Relaxed structures: Pb(001) on TiC(001) (rock salt structure)

The metal film is strained to fit the substrate, and the learned potential PET-MAD placed it. DFT then relaxed the substrate's upper half and the film's two nearest planes, with the rest of the film rigid.

The interface (48 C, 36 Pb and 48 Ti atoms), relaxed in r2SCAN+rVV10:
132
Lattice="6.1106 9.1659 0 -6.1106 9.1659 0 0 0 27.9569" pbc="T T F"
C -1.527 4.582 5.5
C 1.528 4.582 5.5
C -4.583 7.637 5.5
C -1.527 7.637 5.5
C 1.528 7.637 5.5
C 4.583 7.637 5.5
C -4.583 10.692 5.5
C -1.527 10.692 5.5
C 1.528 10.693 5.5
C 4.583 10.693 5.5
C -1.527 13.748 5.5
C 1.528 13.748 5.5
Ti 0 0 5.599
Ti 0 3.055 5.599
Ti -3.055 6.11 5.599
Ti 0 6.11 5.599
Ti 3.056 6.11 5.599
Ti -3.055 9.166 5.599
Ti 0 9.166 5.599
Ti 3.056 9.166 5.599
Ti -3.055 12.221 5.599
Ti 0 12.221 5.599
Ti 3.056 12.221 5.599
Ti 0 15.276 5.599
C 0 0 7.687
C 0 3.055 7.687
Ti -1.528 4.583 7.687
Ti 1.528 4.583 7.687
C -3.055 6.111 7.687
C 0 6.111 7.687
C 3.055 6.111 7.687
Ti -4.583 7.638 7.687
Ti -1.528 7.638 7.687
Ti 1.528 7.638 7.687
Ti 4.583 7.638 7.687
C -3.055 9.166 7.687
C 0 9.166 7.687
C 3.055 9.166 7.687
Ti -4.583 10.694 7.687
Ti -1.528 10.694 7.687
Ti 1.528 10.694 7.687
Ti 4.583 10.694 7.687
C -3.055 12.221 7.687
C 0 12.221 7.687
C 3.055 12.221 7.687
Ti -1.528 13.749 7.687
Ti 1.528 13.749 7.687
C 0 15.276 7.687
Ti 0.001 3.055 9.82
Ti -3.057 6.11 9.815
Ti -0.003 6.113 9.815
Ti 3.057 6.108 9.82
C -1.526 7.641 9.841
Ti -6.107 9.165 9.823
Ti -3.051 9.166 9.816
Ti 0.001 9.167 9.807
Ti 3.053 9.168 9.826
C -1.526 10.691 9.841
Ti -3.058 12.221 9.815
Ti -0.001 12.22 9.816
Ti 3.057 12.226 9.823
Ti 0.002 15.277 9.819
C -1.531 4.583 9.858
C 1.529 4.58 9.851
C -4.585 7.635 9.855
C 1.529 7.642 9.855
C 4.585 7.638 9.867
C -4.586 10.695 9.856
C 1.53 10.692 9.857
C 4.585 10.696 9.871
C -1.531 13.748 9.854
C 1.529 13.752 9.852
Ti -1.523 4.604 11.928
Ti 1.514 4.595 11.915
Ti -4.563 7.646 11.928
Ti -1.524 7.642 11.906
Ti 1.512 7.627 11.92
Ti 4.588 7.635 11.931
Ti -4.564 10.68 11.926
Ti -1.525 10.692 11.907
Ti 1.513 10.71 11.923
Ti 4.589 10.698 11.938
Ti -1.524 13.728 11.922
Ti 1.514 13.741 11.919
C -0.001 3.064 12.049
C -3.048 6.125 12.047
C -0.001 6.116 12.012
C 3.046 6.107 12.034
C -3.052 9.166 12.011
C 3.056 9.167 12.035
C -3.043 12.209 12.046
C -0.001 12.217 12.013
C -6.103 9.165 12.053
C -0.008 9.166 12.054
C 3.048 12.228 12.053
C -0.001 15.266 12.05
Pb 0.052 3.388 14.477
Pb 2.701 5.983 14.471
Pb -2.662 6.456 14.511
Pb -5.579 9.098 14.515
Pb -0.236 9.217 14.5
Pb 3.15 9.199 14.463
Pb -2.797 11.813 14.51
Pb 2.586 12.41 14.516
Pb -0.058 14.882 14.496
Pb 0.139 6.759 17.215
Pb -0.339 11.972 17.174
Pb 5.007 7.846 17.347
Pb -1.753 3.931 17.418
Pb -2.516 8.902 17.366
Pb 0.867 1.672 17.467
Pb 1.584 14.981 17.468
Pb 2.994 4.718 17.571
Pb 2.154 9.809 17.601
Pb 0.565 4.267 19.875
Pb -2.151 6.303 19.875
Pb 2.602 7.322 19.875
Pb -4.867 8.34 19.875
Pb -0.114 9.359 19.875
Pb 4.639 10.377 19.875
Pb -2.83 11.396 19.875
Pb 1.923 12.414 19.875
Pb -0.793 14.451 19.875
Pb 0.904 1.72 22.351
Pb -1.811 3.757 22.351
Pb 2.941 4.776 22.351
Pb 0.225 6.813 22.351
Pb 4.978 7.831 22.351
Pb -2.49 8.85 22.351
Pb 2.262 9.868 22.351
Pb -0.454 11.905 22.351
Pb 1.583 14.96 22.351

The strained film alone (36 Pb atoms), relaxed in r2SCAN+rVV10:
36
Lattice="6.1106 9.1659 0 -6.1106 9.1659 0 0 0 27.9569" pbc="T T F"
Pb 3.71 9.092 14.413
Pb -0.376 2.924 14.545
Pb 1.793 6.156 14.569
Pb -1.839 6.122 14.912
Pb -5.203 8.768 14.867
Pb 0.18 9.163 14.901
Pb -2.998 11.615 14.9
Pb 2.282 12.138 14.901
Pb -0.996 14.533 14.927
Pb -2.503 8.935 17.049
Pb 1.614 15.108 16.988
Pb -0.417 11.951 17.098
Pb 4.941 7.812 17.175
Pb 0.898 1.827 17.299
Pb -1.817 3.837 17.311
Pb 2.931 4.786 17.306
Pb 0.247 6.895 17.307
Pb 2.288 9.889 17.282
Pb 0.565 4.267 19.875
Pb -2.151 6.303 19.875
Pb 2.602 7.322 19.875
Pb -4.867 8.34 19.875
Pb -0.114 9.359 19.875
Pb 4.639 10.377 19.875
Pb -2.83 11.396 19.875
Pb 1.923 12.414 19.875
Pb -0.793 14.451 19.875
Pb 0.904 1.72 22.351
Pb -1.811 3.757 22.351
Pb 2.941 4.776 22.351
Pb 0.225 6.813 22.351
Pb 4.978 7.831 22.351
Pb -2.49 8.85 22.351
Pb 2.262 9.868 22.351
Pb -0.454 11.905 22.351
Pb 1.583 14.96 22.351

The substrate's slab alone (48 C and 48 Ti atoms), relaxed in r2SCAN+rVV10:
96
Lattice="6.1106 9.1659 0 -6.1106 9.1659 0 0 0 27.9569" pbc="T T F"
C -1.527 4.582 5.5
C 1.528 4.582 5.5
C -4.583 7.637 5.5
C -1.527 7.637 5.5
C 1.528 7.637 5.5
C 4.583 7.637 5.5
C -4.583 10.692 5.5
C -1.527 10.692 5.5
C 1.528 10.693 5.5
C 4.583 10.693 5.5
C -1.527 13.748 5.5
C 1.528 13.748 5.5
Ti 0 0 5.599
Ti 0 3.055 5.599
Ti -3.055 6.11 5.599
Ti 0 6.11 5.599
Ti 3.056 6.11 5.599
Ti -3.055 9.166 5.599
Ti 0 9.166 5.599
Ti 3.056 9.166 5.599
Ti -3.055 12.221 5.599
Ti 0 12.221 5.599
Ti 3.056 12.221 5.599
Ti 0 15.276 5.599
C 0 0 7.687
C 0 3.055 7.687
Ti -1.528 4.583 7.687
Ti 1.528 4.583 7.687
C -3.055 6.111 7.687
C 0 6.111 7.687
C 3.055 6.111 7.687
Ti -4.583 7.638 7.687
Ti -1.528 7.638 7.687
Ti 1.528 7.638 7.687
Ti 4.583 7.638 7.687
C -3.055 9.166 7.687
C 0 9.166 7.687
C 3.055 9.166 7.687
Ti -4.583 10.694 7.687
Ti -1.528 10.694 7.687
Ti 1.528 10.694 7.687
Ti 4.583 10.694 7.687
C -3.055 12.221 7.687
C 0 12.221 7.687
C 3.055 12.221 7.687
Ti -1.528 13.749 7.687
Ti 1.528 13.749 7.687
C 0 15.276 7.687
Ti 0 0 9.823
Ti 0 3.055 9.823
C -1.528 4.583 9.841
C 1.528 4.583 9.841
Ti -3.055 6.111 9.823
Ti 0 6.111 9.823
Ti 3.055 6.111 9.823
C -4.583 7.638 9.841
C -1.528 7.638 9.841
C 1.528 7.638 9.841
C 4.583 7.638 9.841
Ti -3.055 9.166 9.823
Ti 0 9.166 9.823
Ti 3.055 9.166 9.823
C -4.583 10.694 9.841
C -1.528 10.694 9.841
C 1.528 10.694 9.841
C 4.583 10.694 9.841
Ti -3.055 12.221 9.823
Ti 0 12.221 9.823
Ti 3.055 12.221 9.823
C -1.528 13.749 9.841
C 1.528 13.749 9.841
Ti 0 15.277 9.823
Ti -1.528 4.583 11.922
Ti 1.528 4.583 11.922
Ti -4.583 7.638 11.922
Ti -1.528 7.638 11.922
Ti 1.528 7.638 11.922
Ti 4.583 7.638 11.922
Ti -4.583 10.694 11.922
Ti -1.528 10.694 11.922
Ti 1.528 10.694 11.922
Ti 4.583 10.694 11.922
Ti -1.528 13.749 11.922
Ti 1.528 13.749 11.922
C -0.001 0.001 12.025
C -0.001 3.056 12.025
C -3.056 6.112 12.025
C 0 6.112 12.025
C 3.055 6.112 12.025
C -3.056 9.167 12.025
C -0.001 9.167 12.025
C 3.055 9.167 12.025
C -3.056 12.222 12.025
C -0.001 12.222 12.025
C 3.055 12.222 12.025
C -0.001 15.277 12.025

The strained film alone (36 Pb atoms), relaxed in r2SCAN+rVV10:
36
Lattice="6.1106 9.1659 0 -6.1106 9.1659 0 0 0 27.9569" pbc="T T F"
Pb 0.553 3.939 14.228
Pb -2.163 5.976 14.228
Pb 2.59 6.995 14.228
Pb -4.879 8.013 14.228
Pb -0.126 9.031 14.228
Pb 4.627 10.05 14.228
Pb -2.842 11.068 14.228
Pb 1.911 12.087 14.228
Pb -0.805 14.124 14.228
Pb 0.894 1.391 16.538
Pb -1.822 3.428 16.538
Pb 2.93 4.446 16.538
Pb 0.215 6.483 16.538
Pb 4.967 7.502 16.538
Pb -2.501 8.52 16.538
Pb 2.252 9.539 16.538
Pb -0.464 11.575 16.538
Pb 1.573 14.631 16.538
Pb 0.555 3.939 19.283
Pb -2.16 5.975 19.283
Pb 2.592 6.994 19.283
Pb -4.876 8.012 19.283
Pb -0.124 9.031 19.283
Pb 4.629 10.049 19.283
Pb -2.839 11.068 19.283
Pb 1.913 12.086 19.283
Pb -0.803 14.123 19.283
Pb 0.895 1.393 21.76
Pb -1.821 3.429 21.76
Pb 2.932 4.448 21.76
Pb 0.216 6.485 21.76
Pb 4.969 7.503 21.76
Pb -2.5 8.522 21.76
Pb 2.253 9.54 21.76
Pb -0.463 11.577 21.76
Pb 1.574 14.632 21.76
